Relaxed structures: Y8SiBi3Te4

One point defect at a time was put into Y8SiBi3Te4: Y-on-Te antisite (site 1 of 2); Te vacancy (site 2 of 2). The perfect cell has 32 atoms. Its lattice was held, and the atoms relaxed.

Y8SiBi3Te4 (R-3m), relaxed in r2SCAN+rVV10:
{"group": "R-3m", "cell": {"a": 8.74, "c": 21.358}, "sites": [["Bi", "9e", 0, 0.5, 0], ["Si", "3a", 0, 0, 0], ["Te", "3b", 0, 0, 0.5], ["Te", "9d", 0, 0.5, 0.5], ["Y", "6c", 0, 0, 0.2514], ["Y", "18h", 0.0194, 0.5097, 0.7442]]}

A neutral Y-on-Te antisite (site 1 of 2) in Y8SiBi3Te4 (R-3m), 32-atom cell, relaxed in r2SCAN:
{"group": "R3m", "cell": {"a": 8.776, "c": 42.918}, "sites": [["Bi", "9b", 0.0002, 0.5001, 0.9994], ["Bi", "9b", 0.0126, 0.5063, 0.4961], ["Si", "3a", 0, 0, 0], ["Si", "3a", 0, 0, 0.5063], ["Te", "3a", 0, 0, 0.2495], ["Te", "9b", 0.0009, 0.5004, 0.2492], ["Te", "9b", 0.0022, 0.5011, 0.7486], ["Y", "3a", 0, 0, 0.1245], ["Y", "3a", 0, 0, 0.3738], ["Y", "3a", 0, 0, 0.6255], ["Y", "3a", 0, 0, 0.7752], ["Y", "3a", 0, 0, 0.8741], ["Y", "9b", 0.0213, 0.5107, 0.6273], ["Y", "9b", 0.0682, 0.5341, 0.129], ["Y", "9b", 0.1711, 0.3422, 0.2048], ["Y", "9b", 0.1768, 0.3536, 0.7048]]}

A neutral Y-on-Te antisite (site 1 of 2) in Y8SiBi3Te4 (R-3m), 32-atom cell, relaxed in PBEsol:
{"group": "R3m", "cell": {"a": 8.663, "c": 42.232}, "sites": [["Bi", "9b", 0.0003, 0.5001, 0.9995], ["Bi", "9b", 0.0133, 0.5066, 0.4962], ["Si", "3a", 0, 0, 0.507], ["Si", "3a", 0, 0, 0.9996], ["Te", "3a", 0, 0, 0.2502], ["Te", "9b", 0.002, 0.501, 0.2491], ["Te", "9b", 0.002, 0.501, 0.7487], ["Y", "3a", 0, 0, 0.1242], ["Y", "3a", 0, 0, 0.3743], ["Y", "3a", 0, 0, 0.625], ["Y", "3a", 0, 0, 0.7735], ["Y", "3a", 0, 0, 0.8748], ["Y", "9b", 0.0204, 0.5102, 0.6265], ["Y", "9b", 0.0676, 0.5338, 0.1293], ["Y", "9b", 0.1694, 0.3388, 0.2055], ["Y", "9b", 0.1779, 0.3559, 0.7047]]}

A neutral Y-on-Te antisite (site 1 of 2) in Y8SiBi3Te4 (R-3m), 32-atom cell, relaxed in r2SCAN+rVV10:
{"group": "R3m", "cell": {"a": 8.74, "c": 42.716}, "sites": [["Bi", "9b", 0.0003, 0.5001, 0.9994], ["Bi", "9b", 0.0126, 0.5063, 0.4961], ["Si", "3a", 0, 0, 0.0001], ["Si", "3a", 0, 0, 0.5064], ["Te", "3a", 0, 0, 0.2497], ["Te", "9b", 0.001, 0.5005, 0.2491], ["Te", "9b", 0.0023, 0.5011, 0.7486], ["Y", "3a", 0, 0, 0.1244], ["Y", "3a", 0, 0, 0.3739], ["Y", "3a", 0, 0, 0.6253], ["Y", "3a", 0, 0, 0.7746], ["Y", "3a", 0, 0, 0.8742], ["Y", "9b", 0.0211, 0.5105, 0.6271], ["Y", "9b", 0.0675, 0.5337, 0.129], ["Y", "9b", 0.1706, 0.3411, 0.2049], ["Y", "9b", 0.1762, 0.3524, 0.705]]}

A neutral Te vacancy (site 2 of 2) in Y8SiBi3Te4 (R-3m), 32-atom cell, relaxed in r2SCAN:
{"group": "C2/m", "cell": {"a": 15.201, "b": 8.776, "c": 15.177, "beta": 109.5}, "sites": [["Bi", "4i", 0.247, 0.5, 0.2442], ["Bi", "8j", 0.0008, 0.2493, 0.7522], ["Si", "4i", 0.2489, 0, 0.2488], ["Te", "2b", 0, 0.5, 0], ["Te", "2c", 0, 0, 0.5], ["Te", "2d", 0, 0.5, 0.5], ["Te", "4e", 0.25, 0.25, 0], ["Te", "4f", 0.25, 0.25, 0.5], ["Y", "4i", 0.1238, 0.5, 0.3709], ["Y", "4i", 0.1249, 0, 0.8763], ["Y", "4i", 0.131, 0, 0.364], ["Y", "4i", 0.1332, 0.5, 0.8671], ["Y", "8j", 0.1295, 0.2305, 0.129], ["Y", "8j", 0.1338, 0.2634, 0.6355]]}

A neutral Te vacancy (site 2 of 2) in Y8SiBi3Te4 (R-3m), 32-atom cell, relaxed in PBEsol:
{"group": "C2/m", "cell": {"a": 15.004, "b": 8.663, "c": 14.939, "beta": 109.56}, "sites": [["Bi", "4i", 0.2468, 0, 0.7436], ["Bi", "8j", 0.0006, 0.2505, 0.2519], ["Si", "4i", 0.2489, 0.5, 0.7486], ["Te", "2a", 0, 0, 0], ["Te", "2b", 0, 0.5, 0], ["Te", "2c", 0, 0, 0.5], ["Te", "4e", 0.25, 0.25, 0], ["Te", "4f", 0.25, 0.25, 0.5], ["Y", "4i", 0.1245, 0, 0.8727], ["Y", "4i", 0.1245, 0.5, 0.3772], ["Y", "4i", 0.1314, 0.5, 0.8654], ["Y", "4i", 0.133, 0, 0.3685], ["Y", "8j", 0.1287, 0.2696, 0.6279], ["Y", "8j", 0.1332, 0.237, 0.134]]}

A neutral Te vacancy (site 2 of 2) in Y8SiBi3Te4 (R-3m), 32-atom cell, relaxed in r2SCAN+rVV10:
{"group": "C2/m", "cell": {"a": 15.139, "b": 8.74, "c": 15.106, "beta": 109.51}, "sites": [["Bi", "4i", 0.2469, 0, 0.7437], ["Bi", "8j", 0.0008, 0.2506, 0.2521], ["Si", "4i", 0.2489, 0.5, 0.7488], ["Te", "2a", 0, 0, 0], ["Te", "2b", 0, 0.5, 0], ["Te", "2c", 0, 0, 0.5], ["Te", "4e", 0.25, 0.25, 0], ["Te", "4f", 0.25, 0.25, 0.5], ["Y", "4i", 0.124, 0, 0.8711], ["Y", "4i", 0.1245, 0.5, 0.3768], ["Y", "4i", 0.1309, 0.5, 0.8644], ["Y", "4i", 0.133, 0, 0.3675], ["Y", "8j", 0.1288, 0.2697, 0.6283], ["Y", "8j", 0.1337, 0.2371, 0.1352]]}
